Relaxed structures from a DFT study of an O vacancy near the interface of SiO2 on Si0.5Ge0.5(001) strained to Si

They can include metastable forms and reference structures, such as a clean host or a free molecule. Learned potentials proposed many of the starting structures, and made any amorphous part.

A periodic cell (Ge88H12O137Si178, charge +2), relaxed in HSE06:
415
Lattice="10.8886 10.8886 0 -10.8886 10.8886 0 0.5626 0.159 30.5215" pbc="T T T"
O 2.803 18.945 0.123
O 2.876 8.135 0.157
O -2.547 13.44 0.178
O -2.511 2.654 0.277
Si 1.701 7.067 0.608
Si -6.994 9.237 0.564
Si 3.975 9.263 0.649
Si -6.521 15.056 0.649
Si 1.432 12.005 0.709
Si -9.577 12.083 0.687
Si -3.663 12.315 0.726
Si -1.429 14.503 0.731
Si 4.453 15.024 0.697
Si 1.672 17.89 0.729
Si -3.376 7.313 0.793
Si -1.744 9.07 0.779
Si 7.306 12.402 0.792
Si -3.364 18.227 0.753
Si -1.741 19.988 0.765
Si -1.441 3.77 0.852
Si 2.808 5.405 1.913
Ge -5.281 8.203 1.916
Si -2.502 16.339 1.876
Si 2.863 16.26 1.949
Si -2.563 5.47 2.032
Ge 0.146 8.207 1.985
Ge 5.652 8.182 1.967
Si -8.078 10.824 1.963
Ge -5.191 13.633 1.996
Ge 0.134 19.128 2.006
Si -2.611 10.788 2.124
Si 2.885 10.808 2.06
Si 8.308 10.806 2.149
Ge 0.196 13.472 2.09
Ge 5.749 13.645 2.094
Ge 0.139 2.623 2.156
Ge 4.223 6.755 3.337
Ge -6.681 12.236 3.335
Si 1.545 4.065 3.401
Ge -6.647 6.768 3.351
Si -9.376 9.543 3.442
Si 1.512 9.514 3.447
Ge 4.247 12.251 3.402
Si 1.554 14.937 3.397
Si -3.822 14.993 3.373
Ge -1.168 17.633 3.406
Si -3.85 4.137 3.501
Ge -1.164 6.772 3.452
Si -4.022 9.522 3.473
Si 6.897 9.531 3.49
Ge -1.244 12.157 3.509
Ge 9.657 12.157 3.564
Si -8.001 8.169 4.763
Si -2.586 8.176 4.795
Si 2.894 8.157 4.779
Si -7.991 13.628 4.783
Si -2.546 13.644 4.822
Si 2.891 13.621 4.81
Ge -5.27 16.288 4.784
Ge 0.186 16.257 4.84
Si -2.576 19.043 4.786
Si -2.543 2.75 4.874
Ge -5.303 5.423 4.854
Ge 0.191 5.376 4.862
Ge 0.164 10.808 4.905
Ge -5.352 10.882 4.856
Ge 5.565 10.872 4.894
Ge 0.173 21.694 4.933
Ge -3.896 6.811 6.245
Ge 1.585 6.789 6.231
Si -6.722 9.51 6.223
Si -1.273 9.489 6.247
Si 4.173 9.503 6.236
Ge 1.555 12.245 6.241
Ge -9.321 12.258 6.239
Ge -3.908 12.266 6.22
Si -1.216 14.943 6.243
Si -6.657 14.955 6.199
Si 4.2 14.967 6.234
Ge -3.899 17.681 6.221
Ge 1.581 17.679 6.212
Si -1.208 4.06 6.268
Ge 6.989 12.263 6.262
Si -1.259 20.354 6.25
Si -2.564 5.399 7.635
Si 2.91 5.4 7.635
Ge -5.306 8.208 7.635
Ge 0.152 8.167 7.623
Ge 5.592 8.193 7.635
Si -8.027 10.844 7.64
Si 2.859 10.842 7.645
Si 8.318 10.842 7.645
Si -2.583 10.86 7.636
Ge -5.285 13.649 7.635
Ge 5.594 13.653 7.648
Si -2.563 16.282 7.622
Si 2.886 16.3 7.65
Ge 0.158 19.042 7.628
Ge 0.172 2.733 7.671
Ge 0.162 13.623 7.663
Si 1.572 4.07 9.045
Ge -1.227 6.774 9.034
Si -3.928 9.544 9.043
Si 1.516 9.513 9.036
Si 6.971 9.533 9.05
Ge -6.688 12.248 9.012
Ge 4.194 12.254 9.021
Si -3.889 14.968 9.043
Si 1.556 14.963 9.049
Ge -1.226 17.654 9.033
Si 1.522 20.4 9.034
Ge 4.216 6.801 9.064
Ge -1.251 12.236 9.065
Ge 9.647 12.23 9.07
Si 6.993 14.973 9.052
Ge 4.211 17.699 9.065
Ge 0.169 5.387 10.442
Si -2.586 8.172 10.397
Ge -5.316 10.893 10.443
Ge 5.575 10.894 10.441
Si -7.989 13.627 10.447
Si -2.569 19.056 10.406
Si 2.854 8.202 10.451
Ge 0.151 10.84 10.463
Si -2.581 13.641 10.474
Si 2.896 13.641 10.453
Si 8.305 13.637 10.472
Ge -5.261 16.3 10.459
Ge 0.167 16.276 10.452
Ge 5.621 16.307 10.464
Si 2.854 19.095 10.458
Ge 0.157 21.721 10.466
Si -1.283 9.489 11.805
Si 9.623 9.487 11.822
Si -6.717 9.582 11.842
Si 4.171 9.583 11.833
Ge -9.313 12.231 11.849
Ge 1.572 12.243 11.844
Si -6.654 14.963 11.849
Si -1.223 4.074 11.86
Ge -3.878 6.814 11.87
Ge 1.548 6.776 11.855
Ge -3.966 12.29 11.882
Ge 6.922 12.292 11.89
Si -1.219 14.964 11.866
Si 4.231 14.979 11.866
Ge -3.869 17.698 11.862
Ge 1.55 17.669 11.863
Ge 0.175 2.72 13.233
Si 2.926 5.404 13.248
Ge 0.072 8.128 13.207
Ge 5.581 8.249 13.17
Ge -5.313 8.251 13.19
Si -2.649 10.806 13.173
Si 8.241 10.803 13.179
Ge 0.188 13.623 13.241
Ge 0.099 19.024 13.236
Si -2.54 5.415 13.28
Si -8.009 10.885 13.328
Si 2.879 10.895 13.313
Si -2.529 16.309 13.277
Si 2.93 16.315 13.274
Ge -5.331 13.688 13.366
Ge 5.557 13.699 13.381
Si 1.471 9.46 14.542
Ge -1.264 12.149 14.49
Ge 9.616 12.147 14.507
Si 1.591 4.055 14.618
Ge 4.265 6.865 14.602
Si 6.909 9.537 14.646
Si 1.597 14.963 14.638
Si 1.499 20.346 14.598
Ge -1.247 6.782 14.749
Si -3.971 9.54 14.65
Si -3.864 15.043 14.714
Si 7.02 15.058 14.747
Ge 4.257 17.783 14.654
Ge -6.719 12.292 14.822
Ge 4.164 12.297 14.826
Ge -1.249 17.687 14.753
Si 0.058 10.732 15.851
Si 10.94 10.728 15.87
Si -2.493 13.574 15.932
Ge 0.252 5.372 16.046
Si 2.805 8.178 15.954
Si 8.368 13.555 15.958
Ge 5.82 5.723 16.083
Ge -5.081 5.75 16.135
Si -2.641 8.233 16.069
Si 8.238 8.235 16.073
Ge 0.272 16.312 16.055
Si 2.858 19.117 16.069
Si 2.994 2.989 16.209
Ge -5.234 10.913 16.158
Ge 5.622 10.885 16.155
Si 3.001 13.891 16.225
O 1.076 0.865 16.629
O 1.061 11.779 16.608
Si -0.809 3.619 17.219
Si -0.808 14.556 17.201
Si 4.227 4.606 17.3
Si 1.835 6.568 17.346
Si 3.983 9.612 17.343
Si -1.454 9.749 17.327
Si 9.419 9.75 17.347
Si -3.533 12.078 17.381
Si 7.31 12.055 17.404
Si 4.218 15.504 17.354
Si 1.839 17.488 17.41
Si -6.819 9.691 17.464
Si 0.791 2.017 17.729
O 2.284 2.667 17.707
Si 0.771 12.935 17.7
O 2.273 13.56 17.717
Ge -3.951 7.23 17.812
Ge 6.922 7.175 17.77
O 3.078 5.639 17.873
O -2.458 10.937 17.891
O 8.412 10.937 17.893
O 3.063 16.53 17.928
H 3.069 10.571 18.023
H -7.74 10.675 18.096
H -1.262 14.949 18.548
H -1.23 4.037 18.567
O -0.9 8.936 18.647
O -5.855 14.856 18.563
O 5.003 14.853 18.62
O 1.096 7.176 18.664
O -4.039 12.906 18.7
O 6.789 12.889 18.709
O 1.083 18.074 18.726
O -0.908 19.837 18.664
Si 5.317 8.555 18.886
Si -5.43 8.691 19.035
O 0.228 12.181 19.038
O 0.301 1.269 19.078
Si -4.573 14.289 19.338
O -3.351 4.463 19.387
Si -0.263 7.636 19.378
Si 6.31 14.284 19.363
Si -0.27 18.566 19.443
O -1.304 6.391 19.456
O -3.36 15.36 19.475
O -1.318 17.318 19.512
Si -2.886 6.008 19.632
O 5.921 9.835 19.743
Si -2.899 16.924 19.655
O 4.704 7.542 20.033
O -4.772 9.918 20.027
O -6.073 7.676 20.16
Si -0.077 1.278 20.64
Si -0.015 12.189 20.614
O -5.144 13.931 20.803
O 0.154 8.119 20.871
O 5.83 14.016 20.869
O 0.158 19.077 20.917
O 9.221 12.04 20.967
O -1.621 12.16 21.068
O 0.44 2.684 21.226
O 3.037 2.956 21.174
O -3.172 6.293 21.22
Si 5.587 10.416 21.219
O 0.581 10.799 21.204
O 4.618 11.704 21.239
O 0.634 13.524 21.191
O -3.204 17.247 21.234
O -10.261 10.846 21.284
Si -5.319 10.456 21.443
O -6.325 11.688 21.388
O 3.231 13.877 21.52
Si 4.49 7.707 21.63
Si -6.403 13.306 21.573
Si 4.694 13.248 21.712
Si -6.303 7.707 21.758
Si -0.035 9.417 21.78
O 1.527 5.001 21.931
O -1.667 9.663 21.91
O 6.97 10.863 21.898
O 1.573 15.879 21.919
Si 0.003 20.362 21.88
Si 1.674 3.377 21.98
O 2.967 7.299 21.979
O 4.822 9.239 22.036
O 3.062 18.174 22.05
O 9.304 9.697 22.126
Si -2.222 11.136 22.137
Si 8.53 11.118 22.117
Si 1.763 14.26 22.077
O -5.964 9.238 22.266
O -3.957 11.094 22.369
O 5.466 6.743 22.479
O -5.327 6.718 22.561
Si -3.842 6.09 22.677
Si -3.945 17.025 22.652
Si 2.253 6.131 22.831
Si 2.311 16.98 22.842
O -6.133 13.676 23.119
O -4.052 15.443 23.053
O -3.914 4.545 23.157
O 0.583 9.216 23.237
O 5.191 13.412 23.246
O 0.745 20.073 23.279
O 1.644 2.781 23.475
O 8.718 11.824 23.551
O 1.483 13.72 23.569
O 3.45 16.137 23.625
O 3.408 5.353 23.65
O -2.088 11.605 23.698
O -3.056 6.938 23.812
O 1.241 6.779 23.905
Si -4.959 14.431 23.918
O 1.322 17.606 23.942
O -3.219 17.779 23.884
Si -3.646 11.66 24.12
Si 6.189 14.362 24.093
H 2.063 3.234 24.21
H 1.944 14.094 24.324
O -4.073 13.15 24.443
Si 0.622 18.971 24.444
Si 0.603 8.155 24.451
O -0.912 18.632 24.729
O -0.886 7.858 24.937
O 7.182 13.422 24.939
Si 8.08 12.08 25.003
O -4.197 10.555 25.099
O -5.624 15.236 25.145
Si 3.891 15.939 25.147
Si 3.856 5.161 25.176
Si -2.32 7.224 25.218
O 5.312 15.204 25.167
Si -2.334 18.092 25.194
O 7.189 10.787 25.446
O 1.415 8.792 25.669
O 2.679 4.238 25.798
O 2.714 14.992 25.774
O 1.296 19.525 25.783
O 4.018 6.586 25.89
O 3.939 17.328 25.935
O -2.171 5.835 26.036
O 9.305 12.346 26.021
O -2.135 16.701 26.035
O -3.11 8.35 26.092
O 7.908 8.33 26.163
O -5.67 8.704 26.273
O 5.404 8.852 26.258
Si -4.252 9.455 26.33
Si 6.867 9.545 26.439
H 2.844 10.734 26.42
H -8.014 10.496 26.457
O 0.74 2.684 26.683
Si 2.118 9.556 26.902
Si -6.499 7.532 27.028
Si 4.477 7.713 26.96
Si 2.081 20.268 26.98
Si 2.014 3.571 27.11
Si -0.758 2.243 27.155
O 0.755 13.823 27.179
Si 2.18 14.575 27.224
O -1.543 3.63 27.497
Si -1.892 5.217 27.508
O 3.172 8.479 27.541
Si -1.983 16.133 27.528
O -1.71 14.508 27.619
O 3.075 19.139 27.639
O -4.1 10.271 27.717
O -7.743 13.536 27.79
O 6.945 10.151 27.944
O 3.236 13.595 27.907
O -5.571 15.089 27.942
O 0.989 10.071 27.959
O 5.449 15.006 27.983
O 1.641 4.763 28.116
O -5.56 6.782 28.114
O 5.299 6.896 28.101
O 1.896 15.922 28.092
O 1.026 20.834 28.063
O -0.654 6.049 28.169
Si -0.452 13.711 28.239
O -0.67 16.851 28.224
O 5.424 12.314 28.314
O -5.532 12.394 28.33
O -3.332 16.421 28.335
O -3.236 5.458 28.364
O 10.311 12.075 28.377
Si -6.336 13.775 28.536
Si 4.69 13.714 28.596
Si -4.919 16.414 28.636
O -0.573 12.177 28.658
Si 6.078 16.341 28.668
Si -4.791 11.093 28.944
Si 6.205 11.084 29.037
Si 0.645 16.344 29.009
Si 0.6 5.538 29.069
Si 0.14 10.754 29.144
Si 10.968 10.766 29.084
O 0 14.808 29.583
O -0.967 9.73 29.717
O 9.876 9.735 29.701
O -5.825 10.112 29.724
O 1.434 6.711 29.8
O 5.139 10.174 29.846
H -3.126 18.218 29.843
H -3.081 7.253 29.879
O -3.657 11.657 29.944
O 7.283 11.769 30.013
O -0.008 4.492 30.121
O -6.558 14.123 30.098
O 1.204 17.306 30.136
H 2.47 2.188 30.171
O 5.759 5.411 30.238
H 2.569 13.006 30.182
O 4.477 14.037 30.164
O 5.835 16.257 30.27
O 1.061 11.089 30.415
O -9.991 11.207 30.398

A periodic cell (Ge88H12O137Si178, charge +1, net moment 1 μB), relaxed in HSE06:
415
Lattice="10.8886 10.8886 0 -10.8886 10.8886 0 0.5626 0.159 30.5215" pbc="T T T"
O 2.801 18.959 0.146
O 2.887 8.147 0.162
O -2.535 13.453 0.203
O -2.504 2.668 0.277
Si 1.713 7.075 0.606
Si -7.003 9.252 0.598
Si 3.985 9.277 0.65
Si -6.504 15.053 0.634
Si 1.448 12.019 0.716
Si -9.561 12.097 0.697
Si -1.412 14.518 0.734
Si 4.469 15.053 0.682
Si 1.673 17.903 0.748
Si -3.372 7.33 0.796
Si -1.738 9.087 0.782
Si -3.65 12.337 0.768
Si 7.312 12.417 0.791
Si -3.348 18.241 0.751
Si -1.722 20.002 0.76
Si -1.438 3.786 0.856
Si 2.818 5.402 1.9
Ge -5.275 8.216 1.927
Si -2.49 16.352 1.879
Si -2.563 5.484 2.037
Ge 0.152 8.214 1.982
Ge 5.663 8.189 1.963
Si -8.079 10.838 1.993
Ge -5.183 13.655 2.016
Si 2.877 16.273 1.951
Ge 0.139 19.143 2.024
Si -2.595 10.797 2.144
Si 2.895 10.816 2.066
Si 8.315 10.816 2.144
Ge 0.211 13.487 2.096
Ge 5.753 13.663 2.086
Ge 0.137 2.63 2.158
Ge 4.231 6.754 3.327
Ge -6.671 12.25 3.349
Si 1.552 4.07 3.398
Ge -6.639 6.779 3.36
Si 1.517 9.518 3.446
Ge 4.257 12.264 3.401
Si 1.568 14.948 3.401
Si -3.81 15.01 3.384
Ge -1.163 17.643 3.415
Si -3.847 4.147 3.504
Ge -1.157 6.781 3.453
Si -4.012 9.53 3.484
Si 6.906 9.538 3.487
Si -9.376 9.556 3.464
Ge -1.225 12.168 3.518
Ge 9.658 12.164 3.568
Si -7.997 8.175 4.774
Si -2.579 8.18 4.802
Si 2.899 8.155 4.771
Si -7.989 13.636 4.79
Si 2.899 13.627 4.815
Si -2.537 13.651 4.826
Ge -5.266 16.297 4.788
Ge 0.194 16.264 4.844
Si -2.574 19.05 4.792
Si -2.543 2.756 4.876
Ge -5.3 5.428 4.862
Ge 0.197 5.38 4.86
Ge 0.175 10.81 4.91
Ge -5.345 10.889 4.865
Ge 5.571 10.878 4.891
Ge 0.168 21.704 4.946
Ge 1.591 6.792 6.228
Si -6.716 9.516 6.231
Si 4.175 9.504 6.226
Ge 1.563 12.248 6.245
Ge -9.318 12.266 6.246
Ge -3.899 12.272 6.226
Si -1.209 14.948 6.247
Si -6.652 14.961 6.203
Si 4.205 14.97 6.242
Ge -3.897 17.688 6.226
Ge 1.585 17.684 6.221
Si -1.203 4.064 6.268
Ge -3.891 6.814 6.251
Si -1.266 9.493 6.252
Ge 6.991 12.267 6.265
Si -1.26 20.358 6.259
Si -2.56 5.399 7.638
Si 2.912 5.403 7.637
Ge -5.302 8.21 7.641
Ge 0.158 8.166 7.624
Ge 5.587 8.195 7.632
Si -8.026 10.849 7.645
Si 2.863 10.837 7.643
Si -2.578 10.862 7.64
Ge -5.282 13.652 7.638
Si -2.563 16.283 7.623
Ge 0.157 19.045 7.635
Ge 0.172 2.738 7.676
Si 8.316 10.845 7.652
Ge 0.164 13.621 7.664
Ge 5.596 13.652 7.654
Si 2.887 16.3 7.657
Si 1.575 4.074 9.046
Ge -1.221 6.774 9.036
Si -3.924 9.546 9.047
Si 1.521 9.512 9.039
Si 6.963 9.532 9.047
Ge 4.195 12.245 9.022
Ge -6.684 12.251 9.016
Si -3.888 14.97 9.047
Ge -1.227 17.652 9.036
Si 1.522 20.403 9.038
Ge 4.217 6.802 9.067
Ge -1.247 12.237 9.071
Ge 9.648 12.231 9.072
Si 1.556 14.958 9.052
Si 6.998 14.972 9.054
Ge 4.214 17.699 9.069
Ge 0.174 5.386 10.446
Si -2.581 8.169 10.398
Ge -5.315 10.893 10.447
Ge 5.571 10.886 10.445
Si -7.988 13.63 10.449
Si 2.892 13.627 10.45
Si -2.584 19.05 10.4
Si 2.855 8.2 10.456
Ge 0.152 10.835 10.467
Si -2.582 13.64 10.478
Si 8.307 13.636 10.476
Ge -5.263 16.299 10.464
Ge 0.161 16.269 10.454
Ge 5.622 16.302 10.466
Si 2.854 19.094 10.459
Ge 0.155 21.722 10.47
Si -1.282 9.484 11.81
Si 9.605 9.482 11.807
Si -6.717 9.579 11.843
Si 4.17 9.575 11.843
Ge -9.314 12.236 11.849
Si -1.217 4.072 11.864
Ge -3.873 6.81 11.868
Ge 1.551 6.775 11.862
Ge 1.569 12.234 11.851
Ge -3.966 12.289 11.888
Ge 6.921 12.285 11.885
Si -6.656 14.963 11.857
Si -1.223 14.959 11.874
Si 4.229 14.961 11.855
Ge -3.874 17.694 11.871
Ge 1.547 17.662 11.858
Ge 0.181 2.723 13.244
Ge 0.072 8.122 13.214
Ge -5.311 8.243 13.186
Ge 5.577 8.24 13.187
Si -2.652 10.8 13.176
Si 8.236 10.797 13.175
Ge 0.178 13.609 13.247
Ge 0.069 19.009 13.21
Si -2.535 5.412 13.28
Si 2.928 5.404 13.26
Si -8.013 10.886 13.322
Si 2.874 10.884 13.322
Si -2.539 16.3 13.287
Si 2.924 16.291 13.257
Ge -5.334 13.684 13.374
Ge 5.553 13.682 13.373
Ge -1.275 12.139 14.504
Ge 9.615 12.14 14.499
Si 1.464 20.339 14.55
Si 1.595 4.062 14.636
Ge 4.264 6.856 14.627
Si 1.466 9.451 14.557
Si 1.593 14.949 14.634
Ge 4.263 17.744 14.621
Si -3.978 9.536 14.651
Si 6.911 9.533 14.652
Si -3.871 15.036 14.732
Si 7.021 15.037 14.727
Ge -1.249 6.782 14.758
Ge -6.722 12.287 14.827
Ge 4.164 12.285 14.829
Ge -1.25 17.674 14.757
Si 0.051 10.724 15.865
Si 8.372 13.548 15.949
Si 0.052 21.612 15.86
Si 2.802 8.174 15.976
Si -2.52 13.548 15.951
Si 2.799 19.062 15.968
Ge 0.251 5.381 16.066
Ge -5.072 5.716 16.109
Ge 5.819 5.716 16.114
Si -2.646 8.233 16.072
Si 8.245 8.233 16.076
Ge 0.25 16.272 16.058
Si 3.006 2.993 16.22
Ge -5.266 10.881 16.164
Ge 5.623 10.879 16.164
Si 2.998 13.879 16.223
O 1.077 0.878 16.592
O 1.07 11.766 16.607
Si -0.811 3.614 17.219
Si -0.818 14.513 17.214
Si 4.228 4.604 17.347
Si -1.464 9.749 17.346
Si 9.428 9.751 17.349
Si 4.224 15.491 17.341
Si 1.827 6.576 17.386
Si -6.909 9.61 17.352
Si 3.987 9.606 17.361
Si -3.574 12.056 17.407
Si 7.316 12.056 17.403
Si 1.825 17.465 17.378
Si 0.794 2.01 17.715
O 2.285 2.659 17.708
Si 0.78 12.907 17.719
O 2.275 13.553 17.712
Ge -3.959 7.186 17.776
Ge 6.938 7.177 17.781
O 3.068 5.638 17.898
O -2.475 10.933 17.892
O 8.418 10.938 17.89
O 3.067 16.528 17.892
H -7.82 10.574 18.025
H 3.078 10.57 18.038
H -1.245 4.023 18.566
O -5.868 14.861 18.619
H -1.253 14.929 18.558
O 5.013 14.857 18.614
O 1.097 7.197 18.701
O -0.902 8.946 18.66
O -4.078 12.904 18.705
O 6.805 12.901 18.701
O 1.092 18.081 18.692
O -0.901 19.836 18.664
Si -5.561 8.57 18.896
Si 5.337 8.555 18.901
O 0.308 1.243 19.052
O 0.27 12.155 19.056
O -3.347 4.472 19.406
Si -0.261 7.667 19.426
Si -4.569 14.289 19.378
Si 6.317 14.291 19.367
O -3.345 15.36 19.432
Si -0.256 18.558 19.43
O -1.3 6.413 19.465
O -1.3 17.309 19.491
Si -2.879 6.021 19.642
O 5.942 9.844 19.74
O -4.978 9.867 19.738
Si -2.878 16.91 19.661
O -6.142 7.546 20.045
O 4.75 7.539 20.055
Si 0.015 1.269 20.634
Si 0.005 12.164 20.643
O 0.14 8.16 20.912
O -5.06 13.985 20.87
O 5.837 13.999 20.866
O 0.173 19.055 20.906
O 9.317 12.086 21.005
O -1.572 12.121 21.056
O 0.629 2.645 21.18
O -3.153 6.314 21.228
Si -5.273 10.43 21.232
Si 5.637 10.417 21.227
O -10.197 10.812 21.248
O 0.674 10.802 21.223
O 0.661 13.518 21.19
O -3.162 17.211 21.245
O -6.278 11.69 21.297
O 4.643 11.685 21.268
O 3.22 3.002 21.457
O 3.251 13.868 21.526
Si -6.325 7.688 21.65
Si 4.555 7.692 21.658
Si 4.709 13.235 21.723
Si -6.221 13.253 21.713
O -3.875 10.93 21.84
O 1.566 5.005 21.909
Si 0.016 9.465 21.855
O 7.031 10.904 21.856
O 1.587 15.868 21.926
Si 0.043 20.35 21.862
Si 1.761 3.384 22.05
O 3.027 7.302 22.006
O 3.041 18.172 22.006
O -5.963 9.216 22.062
O 4.923 9.22 22.062
O -1.564 9.734 22.107
O 9.348 9.715 22.107
Si 8.589 11.143 22.113
Si -2.322 11.161 22.135
Si 1.778 14.249 22.08
O -5.362 6.694 22.472
O 5.519 6.71 22.495
Si -3.874 6.108 22.664
Si -3.884 17.004 22.681
Si 2.295 6.119 22.825
Si 2.326 16.984 22.828
O -3.921 4.554 23.133
O -3.942 15.45 23.146
O 0.747 9.204 23.261
O 5.211 13.406 23.254
O -5.774 13.474 23.255
O 0.775 20.069 23.266
O 1.536 2.852 23.554
O 3.434 5.304 23.63
O -2.211 11.809 23.611
O 8.749 11.82 23.564
O 1.519 13.722 23.584
O 3.474 16.158 23.62
O 1.296 6.744 23.924
O -3.163 6.946 23.852
O 1.341 17.606 23.94
O -3.156 17.832 23.871
Si -4.76 14.413 24.093
Si 6.204 14.374 24.086
H 1.976 3.278 24.293
H 1.979 14.127 24.323
Si 0.626 8.117 24.44
Si 0.668 18.982 24.445
O -0.902 7.819 24.781
O -0.862 18.669 24.779
O -3.796 13.425 24.932
O 7.213 13.444 24.929
Si -2.985 12.02 25.018
Si 8.102 12.098 25.005
Si 3.927 15.989 25.139
Si 3.881 5.173 25.16
Si -2.324 7.236 25.197
O 5.328 15.212 25.165
O -5.593 15.296 25.168
Si -2.296 18.125 25.199
O -3.962 10.729 25.32
O 7.198 10.814 25.455
O 2.71 4.262 25.822
O 4.004 6.625 25.846
O 1.329 8.693 25.759
O 2.735 15.074 25.792
O 1.374 19.548 25.764
O 4.022 17.393 25.898
O -2.138 5.845 26.02
O 9.327 12.356 26.027
O -2.114 16.731 26.041
O -3.024 8.361 26.139
O 7.932 8.358 26.168
O -5.561 8.773 26.26
O 5.423 8.862 26.251
H 2.785 10.691 26.325
Si -4.128 9.517 26.388
Si 6.88 9.563 26.438
H -7.989 10.561 26.449
O 0.777 2.689 26.689
Si 4.484 7.721 26.934
Si 2.097 9.53 26.897
Si -6.405 7.6 26.989
Si -8.747 9.416 26.962
Si 2.056 3.571 27.122
Si -0.724 2.253 27.151
O 0.777 13.868 27.181
Si 2.201 14.624 27.228
O -1.507 3.641 27.493
Si -1.859 5.229 27.489
O 3.195 8.499 27.538
Si -1.97 16.156 27.529
O -1.693 14.533 27.629
O 3.166 19.199 27.612
O -7.704 13.523 27.791
O -4.031 10.176 27.873
O 6.947 10.164 27.947
O 3.256 13.631 27.895
O -5.53 15.069 27.942
O 1.022 10.092 27.988
O 5.479 15.031 27.977
O -5.501 6.816 28.089
O 5.296 6.88 28.068
O 1.913 15.953 28.124
O 1.069 20.835 28.053
O 1.677 4.74 28.155
O -0.613 6.054 28.15
Si -0.434 13.733 28.233
O -0.659 16.874 28.235
O 5.434 12.337 28.314
O -5.484 12.368 28.32
O -3.318 16.445 28.338
O -3.196 5.465 28.363
O 10.347 12.08 28.373
Si -6.288 13.749 28.526
Si 4.709 13.745 28.584
Si -4.908 16.412 28.619
Si -4.774 5.481 28.653
O -0.542 12.204 28.668
Si -4.767 11.078 28.994
Si 6.21 11.103 29.035
Si 0.651 16.367 29.025
Si 0.624 5.542 29.068
Si 11.011 10.77 29.072
Si 0.155 10.775 29.155
O 0.009 14.828 29.595
O 9.917 9.743 29.699
O -0.959 9.756 29.725
O 1.452 6.724 29.795
O -5.849 10.152 29.777
H -3.112 18.227 29.843
H -3.073 7.267 29.881
O 5.144 10.197 29.851
O -3.665 11.672 30.011
O 7.292 11.782 30.012
O -0.005 4.522 30.136
O -6.503 14.092 30.094
H 2.5 2.222 30.205
O 5.758 5.421 30.224
H 2.592 13.009 30.185
O 4.488 14.067 30.153
O 1.197 17.327 30.161
O 5.853 16.285 30.257
O 1.063 11.105 30.439
O -9.946 11.215 30.385
